Relaxed structures from a DFT study of F on Te's site at the coherent twin boundary on (111) in CdTe (F-43m)

They can include metastable forms and reference structures, such as a clean host or a free molecule. Learned potentials proposed many of the starting structures, and made any amorphous part.

A guest at one site (Cd120FTe119, charge +1), relaxed in r2SCAN:
240
Lattice="13.9106 -8.0313 0 0 16.0625 0 0 0 37.8799" pbc="T T T"
Te 11.574 -4.016 2.825
Te 4.63 -0.057 2.818
Te 9.303 -0.016 2.787
Te 13.902 0.017 2.825
Te 11.59 4.02 2.825
Te 2.248 4.057 2.818
Te 7.001 4.05 2.818
Te 9.247 8.024 2.839
Te 13.888 8.02 2.817
Te 4.635 8.057 2.818
Te 6.951 12.046 2.825
Te 2.312 12.074 2.84
Cd 4.621 2.687 3.147
Cd 7.009 -1.337 3.732
Cd 9.3 2.63 3.733
Cd 13.861 -5.388 3.771
Cd 11.612 -1.349 3.785
Cd 6.924 6.733 3.823
Cd 11.567 6.694 3.781
Cd 2.323 6.753 3.771
Cd 0 10.721 3.783
Cd 4.624 10.73 3.781
Cd 9.264 10.702 3.783
Cd 2.268 14.731 3.823
Te 13.903 -5.31 6.601
Te 6.936 -1.394 6.585
Te 11.534 -1.304 6.618
Te 2.381 -1.142 6.649
Te 9.312 2.722 6.585
Te 6.817 6.541 6.649
Te 2.277 6.678 6.601
Te 11.587 6.687 6.618
Te 9.243 10.632 6.621
Te 4.639 10.716 6.619
Te 0.051 10.774 6.621
F 3.966 3.065 7.159
Cd 11.61 -6.7 7.574
Cd 9.262 -2.756 7.564
Cd 13.843 -2.638 7.562
Cd 11.655 1.388 7.564
Cd 2.379 1.593 7.614
Cd 4.447 5.176 7.614
Cd 9.245 5.404 7.603
Cd 6.905 9.265 7.565
Cd 2.334 9.359 7.574
Cd 4.58 13.386 7.603
Cd 0.066 13.483 7.565
Cd 7.48 1.036 7.798
Te 11.605 -6.691 10.41
Te 9.278 -2.686 10.403
Te 13.908 -2.675 10.4
Te 2.335 1.347 10.424
Te 11.602 1.34 10.403
Te 4.638 5.336 10.424
Te 9.286 5.352 10.429
Te 2.323 9.358 10.41
Te 6.958 9.353 10.403
Te 0.016 13.392 10.403
Te 4.645 13.376 10.429
Te 6.954 1.34 10.492
Cd 6.968 -1.372 11.402
Cd 2.327 -1.345 11.374
Cd 11.595 -1.34 11.365
Cd 0.004 2.687 11.372
Cd 4.592 2.703 11.427
Cd 9.309 2.683 11.402
Cd 2.312 6.684 11.372
Cd 6.966 6.689 11.374
Cd 11.613 6.699 11.371
Cd 0.012 10.712 11.361
Cd 4.641 10.688 11.371
Cd 9.277 10.696 11.361
Te 6.966 -1.351 14.222
Te 2.323 -1.336 14.201
Te 11.597 -1.341 14.194
Te 0.009 2.677 14.2
Te 4.656 2.666 14.238
Te 9.29 2.675 14.222
Te 2.323 6.685 14.2
Te 6.956 6.689 14.201
Te 11.601 6.69 14.2
Te 0.01 10.706 14.192
Te 4.643 10.703 14.2
Te 9.281 10.701 14.192
Cd 11.597 -4.019 15.149
Cd 0.005 8.029 15.149
Cd 0.003 0.001 15.158
Cd 4.642 -0.02 15.171
Cd 9.286 -0.007 15.166
Cd 2.324 4.012 15.162
Cd 6.975 4.021 15.171
Cd 11.613 4.017 15.162
Cd 4.637 8.028 15.158
Cd 9.279 8.026 15.15
Cd 2.326 12.045 15.15
Cd 6.965 12.028 15.162
Te 11.596 -4.018 17.982
Te 0.005 -0.001 17.988
Te 4.642 -0.006 17.999
Te 9.28 -0.003 17.995
Te 2.322 4.014 17.992
Te 6.963 4.015 17.999
Te 11.601 4.015 17.992
Te 0.004 8.029 17.981
Te 4.64 8.028 17.988
Te 9.278 8.028 17.983
Te 2.323 12.045 17.983
Te 6.961 12.04 17.992
Cd 11.595 -6.694 18.935
Cd 9.279 -2.683 18.939
Cd 2.322 1.337 18.941
Cd 6.961 1.335 18.943
Cd 11.6 1.337 18.939
Cd 0.001 5.354 18.935
Cd 4.64 5.353 18.941
Cd 9.283 5.355 18.941
Cd 2.321 9.368 18.935
Cd 6.96 9.363 18.939
Cd 0.009 13.385 18.939
Cd 4.641 13.377 18.941
Te 11.594 -6.693 21.77
Te 9.276 -2.68 21.774
Te 2.32 1.337 21.776
Te 6.958 1.337 21.777
Te 11.595 1.337 21.774
Te 0.001 5.353 21.77
Te 4.639 5.353 21.775
Te 9.278 5.354 21.775
Te 2.32 9.368 21.77
Te 6.958 9.366 21.774
Te 0.004 13.385 21.774
Te 4.639 13.382 21.775
Cd 9.276 -5.357 22.719
Cd 2.322 -1.34 22.72
Cd 6.957 -1.341 22.719
Cd 11.594 -1.34 22.719
Cd 0.001 2.677 22.717
Cd 4.638 2.676 22.721
Cd 9.277 2.676 22.719
Cd 2.319 6.692 22.717
Cd 6.958 6.69 22.72
Cd 11.596 6.693 22.719
Cd 0.003 10.707 22.719
Cd 4.639 10.704 22.719
Te 9.274 -5.355 25.557
Te 2.318 -1.338 25.558
Te 6.954 -1.339 25.557
Te 11.592 -1.339 25.557
Te 0 2.678 25.556
Te 4.636 2.677 25.559
Te 9.274 2.678 25.557
Te 2.318 6.692 25.556
Te 6.955 6.692 25.558
Te 11.593 6.693 25.557
Te 0 10.709 25.557
Te 4.637 10.707 25.557
Cd 6.955 -4.016 26.502
Cd 11.592 -4.016 26.502
Cd 0 0.001 26.502
Cd 4.636 0 26.503
Cd 9.273 0 26.5
Cd 2.317 4.016 26.504
Cd 6.955 4.015 26.503
Cd 11.592 4.016 26.502
Cd 0 8.031 26.502
Cd 4.636 8.03 26.502
Cd 9.273 8.03 26.502
Cd 2.319 12.047 26.502
Te 13.909 -8.029 29.35
Te 11.591 -4.015 29.349
Te 9.271 0.002 29.348
Te -0.001 8.032 29.349
Te 4.634 8.032 29.35
Te 9.271 8.031 29.35
Te 2.318 12.05 29.35
Te 6.953 -4.014 29.35
Te 4.634 0.002 29.351
Te 2.314 4.018 29.353
Te 6.952 4.017 29.351
Te 11.59 4.017 29.35
Cd 9.272 -5.354 30.284
Cd 13.908 -5.354 30.292
Cd 2.316 -1.336 30.288
Cd 6.953 -1.336 30.286
Cd 11.59 -1.337 30.282
Cd 4.633 2.679 30.288
Cd 9.271 2.678 30.286
Cd 2.317 6.695 30.292
Cd 6.952 6.694 30.288
Cd 11.591 6.695 30.286
Cd 0 10.71 30.284
Cd 4.635 10.709 30.286
Te 13.905 -5.353 33.139
Te 2.314 -1.334 33.135
Te 6.951 -1.334 33.132
Te 11.585 -1.334 33.127
Te 4.63 2.681 33.135
Te 9.268 2.679 33.132
Te 2.315 6.698 33.139
Te 6.949 6.694 33.135
Te 11.592 6.697 33.132
Te 0 10.712 33.129
Te 4.633 10.707 33.132
Te 9.271 10.708 33.129
Cd 9.269 -2.678 34.058
Cd 13.903 -2.672 34.058
Cd 2.314 1.342 34.072
Cd 6.948 1.343 34.065
Cd 11.591 1.344 34.058
Cd 4.632 5.356 34.072
Cd 9.272 5.358 34.056
Cd 13.908 5.355 34.066
Cd 2.314 9.376 34.075
Cd 6.953 9.372 34.066
Cd 11.585 9.371 34.075
Cd 4.633 13.385 34.056
Te 9.266 -2.68 36.907
Te 13.886 -2.663 36.909
Te 2.314 1.345 36.926
Te 6.944 1.346 36.919
Te 11.591 1.347 36.907
Te 4.629 5.356 36.926
Te 9.284 5.365 36.908
Te 13.907 5.356 36.916
Te 2.312 9.381 36.925
Te 6.952 9.372 36.915
Te 11.58 9.37 36.925
Te 4.633 13.371 36.908
Cd 4.63 -0.023 37.824
Cd 9.273 0.001 37.812
Cd 2.286 4.035 37.827
Cd 6.972 4.034 37.824
Cd 4.632 8.04 37.845
Cd 13.901 8.032 37.845
Cd 11.579 -4.016 37.855
Cd 13.904 0.011 37.855
Cd 11.593 4.018 37.856
Cd 9.261 8.034 37.868
Cd 6.954 12.046 37.856
Cd 2.31 12.058 37.869

A guest at one site (Cd120FTe119, charge +1), relaxed in r2SCAN:
240
Lattice="13.9106 -8.0313 0 0 16.0625 0 0 0 37.8799" pbc="T T T"
Te 11.586 -4.011 2.822
Te 0.001 0 2.818
Te 4.638 0.001 2.826
Te 9.275 0 2.818
Te 13.904 0.003 2.822
Te 2.321 4.015 2.826
Te 6.955 4.014 2.826
Te 11.6 4.02 2.822
Te 4.638 8.031 2.818
Te 9.283 8.035 2.822
Te 2.32 12.038 2.822
Te 6.955 12.038 2.822
Cd 13.904 -5.353 3.743
Cd 6.958 -1.346 3.743
Cd 9.282 2.678 3.743
Cd 2.314 6.698 3.743
Cd 6.962 6.698 3.743
Cd 2.317 14.716 3.743
Cd 9.275 -5.355 3.77
Cd 11.589 -1.336 3.767
Cd 4.638 2.677 3.765
Cd 11.597 6.695 3.766
Cd 0.001 10.708 3.77
Cd 4.638 10.703 3.767
Te 9.274 -5.354 6.621
Te 13.894 -5.347 6.593
Te 6.958 -1.357 6.593
Te 11.582 -1.333 6.617
Te 4.637 2.677 6.633
Te 9.291 2.684 6.593
Te 2.304 6.704 6.593
Te 6.971 6.704 6.593
Te 11.603 6.699 6.617
Te 0.001 10.708 6.621
Te 4.637 10.696 6.617
Te 2.317 14.705 6.593
Cd 13.905 -2.674 7.536
Cd 2.284 1.318 7.497
Cd 6.991 1.318 7.496
Cd 4.638 5.394 7.496
Cd 9.28 5.357 7.535
Cd 4.637 13.378 7.536
Cd 11.591 -6.69 7.568
Cd 9.273 -2.681 7.569
Cd 11.595 1.341 7.569
Cd 2.315 9.37 7.569
Cd 6.96 9.37 7.569
Cd 0.002 13.382 7.568
Te 11.6 -6.68 10.425
Te 9.259 -2.677 10.426
Te 13.89 -2.665 10.392
Te 2.253 1.301 10.372
Te 7.021 1.301 10.372
Te 11.584 1.352 10.426
Te 4.637 5.43 10.372
Te 9.295 5.367 10.392
Te 2.311 9.357 10.426
Te 6.963 9.357 10.426
Te 0.015 13.386 10.425
Te 4.637 13.361 10.392
Cd 4.637 2.677 10.579
Cd 9.274 -5.354 11.38
Cd 13.894 -5.312 11.374
Cd 6.927 -1.374 11.374
Cd 11.573 -1.328 11.359
Cd 9.291 2.72 11.374
Cd 2.273 6.687 11.375
Cd 7 6.686 11.374
Cd 11.611 6.704 11.359
Cd 0 10.709 11.38
Cd 4.637 10.687 11.359
Cd 2.347 14.688 11.374
Te 9.274 -5.354 14.219
Te 11.617 -1.353 14.196
Te 2.392 -1.205 14.208
Te 6.881 -1.205 14.208
Te 0.153 2.674 14.208
Te 9.12 2.674 14.208
Te 2.397 6.561 14.208
Te 6.876 6.561 14.208
Te 11.567 6.679 14.196
Te 0 10.709 14.219
Te 4.637 10.737 14.196
F 4.636 2.677 14.917
Cd 11.663 -4.048 15.131
Cd 6.948 -3.937 15.131
Cd 9.296 -0.013 15.138
Cd 11.52 3.983 15.131
Cd 0.064 7.986 15.131
Cd 9.209 7.985 15.131
Cd 13.888 8.018 15.137
Cd 4.636 8.057 15.137
Cd 2.325 12.125 15.131
Cd 4.636 0.276 15.22
Cd 2.557 3.877 15.22
Cd 6.716 3.878 15.22
Te 6.961 -3.996 17.964
Te 11.606 -4.031 17.964
Te 9.281 -0.005 17.974
Te 4.637 0.058 18.015
Te 2.368 3.986 18.014
Te 6.904 3.986 18.015
Te 11.578 4.001 17.964
Te 0.02 8.027 17.964
Te 4.637 8.04 17.974
Te 9.253 8.026 17.964
Te 13.903 8.027 17.974
Te 2.312 12.066 17.964
Cd 4.636 -2.666 18.902
Cd 9.291 -2.681 18.927
Cd 11.604 1.325 18.927
Cd 0.009 5.348 18.901
Cd 9.263 5.348 18.901
Cd 13.893 5.35 18.927
Cd 2.324 9.387 18.927
Cd 6.949 9.387 18.927
Cd 11.58 9.356 18.927
Cd 2.286 1.32 18.995
Cd 6.987 1.319 18.995
Cd 4.636 5.391 18.995
Te 4.637 -2.666 21.739
Te 0.01 5.348 21.739
Te 9.263 5.348 21.739
Te 9.281 -2.68 21.758
Te 2.31 1.333 21.807
Te 6.963 1.334 21.807
Te 11.598 1.333 21.758
Te 4.637 5.364 21.807
Te 13.903 5.351 21.758
Te 2.319 9.378 21.757
Te 6.954 9.378 21.758
Te 11.585 9.365 21.757
Cd 9.273 -5.354 22.718
Cd 13.892 -5.349 22.724
Cd 6.959 -1.357 22.724
Cd 11.603 -1.345 22.707
Cd 4.636 2.677 22.732
Cd 9.292 2.682 22.725
Cd 2.304 6.705 22.724
Cd 6.969 6.705 22.724
Cd 11.581 6.686 22.707
Cd 0 10.708 22.717
Cd 4.636 10.721 22.707
Cd 2.314 14.705 22.724
Te 9.274 -5.354 25.549
Te 11.595 -1.34 25.541
Te 11.589 6.691 25.541
Te 0 10.708 25.549
Te 4.637 10.711 25.541
Te 13.905 -5.352 25.554
Te 6.956 -1.344 25.554
Te 4.637 2.677 25.562
Te 9.279 2.679 25.554
Te 2.314 6.696 25.554
Te 6.96 6.696 25.554
Te 2.318 14.718 25.554
Cd 11.588 -4.013 26.509
Cd 4.637 -0.004 26.507
Cd 9.277 -0.002 26.499
Cd 13.905 0.002 26.509
Cd 2.315 4.017 26.506
Cd 6.958 4.017 26.507
Cd 11.596 4.019 26.509
Cd 4.637 8.035 26.499
Cd 9.278 8.033 26.509
Cd 13.907 8.029 26.499
Cd 2.319 12.041 26.509
Cd 6.954 12.041 26.509
Te 11.592 -4.015 29.348
Te 0 -0.001 29.341
Te 4.638 -0.001 29.347
Te 9.275 -0.001 29.341
Te 2.318 4.016 29.346
Te 6.957 4.016 29.347
Te 11.594 4.017 29.348
Te -0.001 8.031 29.348
Te 4.638 8.031 29.341
Te 9.276 8.031 29.348
Te 2.32 12.045 29.348
Te 6.955 12.045 29.348
Cd 9.275 -5.355 30.294
Cd 2.318 -1.339 30.292
Cd 6.957 -1.339 30.292
Cd 11.591 -1.338 30.296
Cd 0 2.676 30.291
Cd 4.638 2.677 30.291
Cd 9.275 2.676 30.292
Cd 2.32 6.693 30.291
Cd 6.956 6.693 30.292
Cd 11.595 6.693 30.296
Cd 0.001 10.708 30.294
Cd 4.638 10.706 30.296
Te 9.274 -5.355 33.132
Te 2.32 -1.339 33.131
Te 6.956 -1.339 33.131
Te 11.593 -1.339 33.134
Te 0.001 2.677 33.13
Te 4.638 2.676 33.13
Te 9.274 2.677 33.131
Te 2.319 6.692 33.13
Te 6.956 6.692 33.131
Te 11.593 6.692 33.134
Te 0.001 10.708 33.132
Te 4.637 10.708 33.134
Cd 11.593 -6.692 34.073
Cd 4.638 -2.677 34.075
Cd 9.274 -2.678 34.073
Cd 2.32 1.338 34.072
Cd 6.956 1.338 34.073
Cd 11.593 1.339 34.073
Cd 0.002 5.353 34.075
Cd 4.638 5.353 34.072
Cd 9.274 5.353 34.075
Cd 2.319 9.368 34.073
Cd 6.957 9.368 34.073
Cd 0.002 13.385 34.073
Te 11.594 -6.691 36.916
Te 4.638 -2.677 36.92
Te 9.272 -2.678 36.916
Te 2.32 1.339 36.916
Te 6.956 1.338 36.916
Te 11.592 1.341 36.916
Te 0.001 5.353 36.919
Te 4.638 5.353 36.916
Te 9.274 5.353 36.919
Te 2.318 9.367 36.916
Te 6.958 9.367 36.916
Te 0.003 13.385 36.916
Cd 11.591 -4.014 37.855
Cd 0 0 37.851
Cd 4.638 0.002 37.857
Cd 9.275 -0.001 37.851
Cd 13.908 0 37.855
Cd 2.321 4.014 37.857
Cd 6.954 4.014 37.857
Cd 11.595 4.018 37.855
Cd 4.638 8.031 37.851
Cd 9.278 8.032 37.854
Cd 2.32 12.043 37.855
Cd 6.955 12.043 37.855

A guest at one site (Cd120FTe119, charge +1), relaxed in r2SCAN:
240
Lattice="13.9106 -8.0313 0 0 16.0625 0 0 0 37.8799" pbc="T T T"
Cd 11.606 -4.025 -0.001
Cd 4.644 -0.004 -0.003
Cd 2.325 4.012 -0.002
Cd 6.963 4.012 -0.003
Cd 0.015 8.024 -0.001
Cd 9.276 8.022 -0.001
Cd 2.327 12.05 -0.001
Te 6.975 -4.021 2.837
Te 11.622 -4.037 2.847
Te 0.015 -0.01 2.843
Te 4.654 -0.009 2.846
Te 9.292 -0.011 2.834
Te 2.333 4.007 2.848
Te 6.972 4.005 2.846
Te 11.606 4.001 2.838
Te 0.033 8.016 2.847
Te 4.653 8.023 2.843
Te 9.276 8.011 2.847
Te 2.337 12.055 2.847
Cd 11.614 -1.351 3.758
Cd 2.334 -1.332 3.803
Cd 6.976 -1.345 3.782
Cd 0.029 2.657 3.806
Cd 4.652 2.668 3.775
Cd 9.29 2.662 3.782
Cd 2.35 6.678 3.806
Cd 6.957 6.676 3.803
Cd 11.605 6.68 3.77
Cd 0.022 10.7 3.765
Cd 4.655 10.704 3.77
Cd 9.292 10.694 3.765
Te 11.619 -1.354 6.606
Te 6.981 -1.348 6.634
Te 4.665 2.66 6.635
Te 9.295 2.659 6.634
Te 11.615 6.677 6.619
Te 0.033 10.7 6.615
Te 4.662 10.696 6.619
Te 9.298 10.683 6.615
Te 2.344 -1.318 6.658
Te 0.054 2.645 6.662
Te 2.373 6.662 6.661
Te 6.95 6.66 6.659
Cd 9.304 -2.7 7.541
Cd 11.627 1.323 7.541
Cd 0.024 5.34 7.541
Cd 11.619 -6.708 7.557
Cd 6.972 1.329 7.578
Cd 9.297 5.344 7.558
Cd 2.345 9.355 7.557
Cd 6.976 9.35 7.556
Cd 0.027 13.377 7.556
Cd 4.657 13.37 7.558
Cd 2.384 1.345 7.666
Cd 4.664 5.294 7.666
Te 11.634 -6.711 10.413
Te 9.322 -2.719 10.397
Te 11.654 1.319 10.397
Te 9.294 5.348 10.413
Te 0.006 5.352 10.399
Te 2.357 9.344 10.413
Te 6.978 9.349 10.413
Te 0.03 13.377 10.413
Te 4.654 13.373 10.413
Te 7.024 1.3 10.451
Te 2.434 1.374 10.555
Te 4.665 5.237 10.555
Cd 7.006 -1.402 11.316
Cd 0.034 2.686 11.316
Cd 9.354 2.667 11.315
Cd 2.329 6.661 11.316
Cd 11.617 6.674 11.35
Cd 4.667 10.698 11.349
Cd 11.602 -1.344 11.364
Cd 6.974 6.687 11.354
Cd 0.047 10.698 11.355
Cd 9.307 10.674 11.355
Cd 2.333 14.712 11.355
Cd 4.805 2.58 11.6
F 5.236 2.331 13.956
Te 13.831 -5.385 14.175
Te 11.627 -1.358 14.204
Te 6.997 -1.31 14.155
Te 2.399 -1.198 14.194
Te 9.27 2.627 14.155
Te 6.874 6.554 14.194
Te 11.572 6.709 14.192
Te 2.305 6.779 14.176
Te 4.613 10.718 14.192
Te 9.198 10.665 14.196
Te 0 10.796 14.195
Cd 4.775 0.2 14.983
Cd 6.853 3.797 14.984
Cd 6.911 -3.99 15.148
Cd 11.548 4.042 15.148
Cd 9.198 7.963 15.138
Cd 2.34 12.147 15.138
Cd 11.494 -4.045 15.15
Cd 9.323 -0.029 15.157
Cd 13.887 0.1 15.15
Cd 13.907 7.998 15.175
Cd 4.664 8.051 15.175
Cd 1.715 4.365 15.377
Te 4.615 0.114 17.834
Te 6.846 3.978 17.835
Te 6.921 -3.97 17.975
Te 11.555 -4.006 17.983
Te 9.246 0.016 17.984
Te 13.884 0.028 17.983
Te 11.536 4.023 17.975
Te 9.211 8.035 17.968
Te 13.856 8.036 17.992
Te 4.605 8.077 17.993
Te 2.284 12.099 17.968
Te 2.278 4.039 18.055
Cd 9.245 -2.655 18.947
Cd 4.603 -2.579 18.855
Cd 2.274 1.311 18.921
Cd 6.925 1.356 18.938
Cd 11.559 1.352 18.948
Cd 9.172 5.334 18.855
Cd 4.638 5.407 18.922
Cd 13.854 5.356 18.944
Cd 2.28 9.422 18.937
Cd 6.926 9.418 18.944
Cd 11.528 9.377 18.936
Cd 13.839 -2.636 18.982
Te 4.603 -2.624 21.701
Te 2.294 1.353 21.747
Te 4.612 5.368 21.748
Te 9.211 5.356 21.701
Te 9.244 -2.661 21.775
Te 13.875 -2.656 21.796
Te 6.924 1.356 21.756
Te 11.563 1.356 21.775
Te 13.872 5.366 21.77
Te 2.293 9.4 21.764
Te 6.926 9.397 21.77
Te 11.554 9.376 21.764
Cd 13.878 -5.351 22.713
Cd 9.247 -5.337 22.732
Cd 6.919 -1.324 22.714
Cd 11.551 -1.315 22.743
Cd 4.608 2.693 22.716
Cd 9.242 2.701 22.714
Cd 13.882 2.692 22.732
Cd 2.299 6.72 22.713
Cd 6.927 6.713 22.713
Cd 11.529 6.687 22.692
Cd 4.61 10.765 22.693
Cd 2.286 14.738 22.713
Te 13.889 -5.346 25.546
Te 2.295 -1.326 25.544
Te 6.929 -1.324 25.546
Te 4.613 2.691 25.546
Te 9.247 2.692 25.546
Te 2.301 6.707 25.546
Te 6.933 6.706 25.544
Te 11.559 6.697 25.53
Te 4.616 10.735 25.53
Te 9.252 -5.342 25.561
Te 11.569 -1.325 25.569
Te 13.889 2.69 25.561
Cd 6.932 -4 26.51
Cd 11.574 -4.008 26.514
Cd 4.611 0.013 26.508
Cd 9.245 0.016 26.511
Cd 13.894 0.011 26.514
Cd 2.295 4.029 26.507
Cd 6.931 4.03 26.508
Cd 11.566 4.028 26.51
Cd 9.252 8.04 26.509
Cd 13.878 8.035 26.496
Cd 4.617 8.057 26.496
Cd 2.3 12.061 26.51
Te 4.623 0.007 29.349
Te 2.305 4.023 29.348
Te 6.942 4.023 29.349
Te 4.625 8.042 29.34
Te 9.261 8.036 29.349
Te 13.895 8.036 29.34
Te 2.308 12.054 29.35
Te 6.943 -4.008 29.351
Te 11.582 -4.011 29.354
Te 9.259 0.008 29.351
Te 13.9 0.006 29.354
Te 11.579 4.022 29.351
Cd 13.9 -5.352 30.301
Cd 2.303 -1.33 30.299
Cd 6.942 -1.331 30.303
Cd 11.58 -1.332 30.3
Cd 4.624 2.684 30.3
Cd 9.26 2.684 30.303
Cd 13.899 2.684 30.3
Cd 2.311 6.701 30.301
Cd 6.94 6.701 30.299
Cd 11.58 6.699 30.303
Cd 4.626 10.715 30.302
Cd 9.262 10.714 30.3
Te 13.908 -5.356 33.141
Te 2.314 -1.336 33.138
Te 6.954 -1.338 33.142
Te 11.59 -1.338 33.14
Te 4.634 2.678 33.14
Te 9.272 2.677 33.142
Te 13.909 2.679 33.14
Te 2.318 6.695 33.141
Te 6.951 6.694 33.138
Te 11.589 6.693 33.141
Te 4.634 10.709 33.141
Te 9.271 10.708 33.14
Cd 4.634 -2.675 34.085
Cd 9.273 -2.678 34.088
Cd 2.317 1.339 34.089
Cd 6.952 1.34 34.088
Cd 11.593 1.338 34.088
Cd -0.001 5.354 34.085
Cd 4.635 5.354 34.089
Cd 9.27 5.355 34.085
Cd 13.909 5.355 34.088
Cd 2.316 9.372 34.09
Cd 6.953 9.37 34.088
Cd 11.589 9.37 34.09
Te 4.645 -2.679 36.929
Te 9.287 -2.684 36.932
Te 2.326 1.336 36.933
Te 6.961 1.335 36.932
Te 11.605 1.331 36.932
Te 0.009 5.349 36.93
Te 4.643 5.349 36.933
Te 9.279 5.348 36.929
Te 2.328 9.371 36.934
Te 6.961 9.366 36.932
Te 11.595 9.361 36.935
Te 0.006 13.382 36.932
Cd 6.964 -4.017 37.87
Cd 0.008 -0.004 37.874
Cd 9.282 -0.005 37.867
Cd 11.598 4.009 37.87
Cd 4.644 8.026 37.874
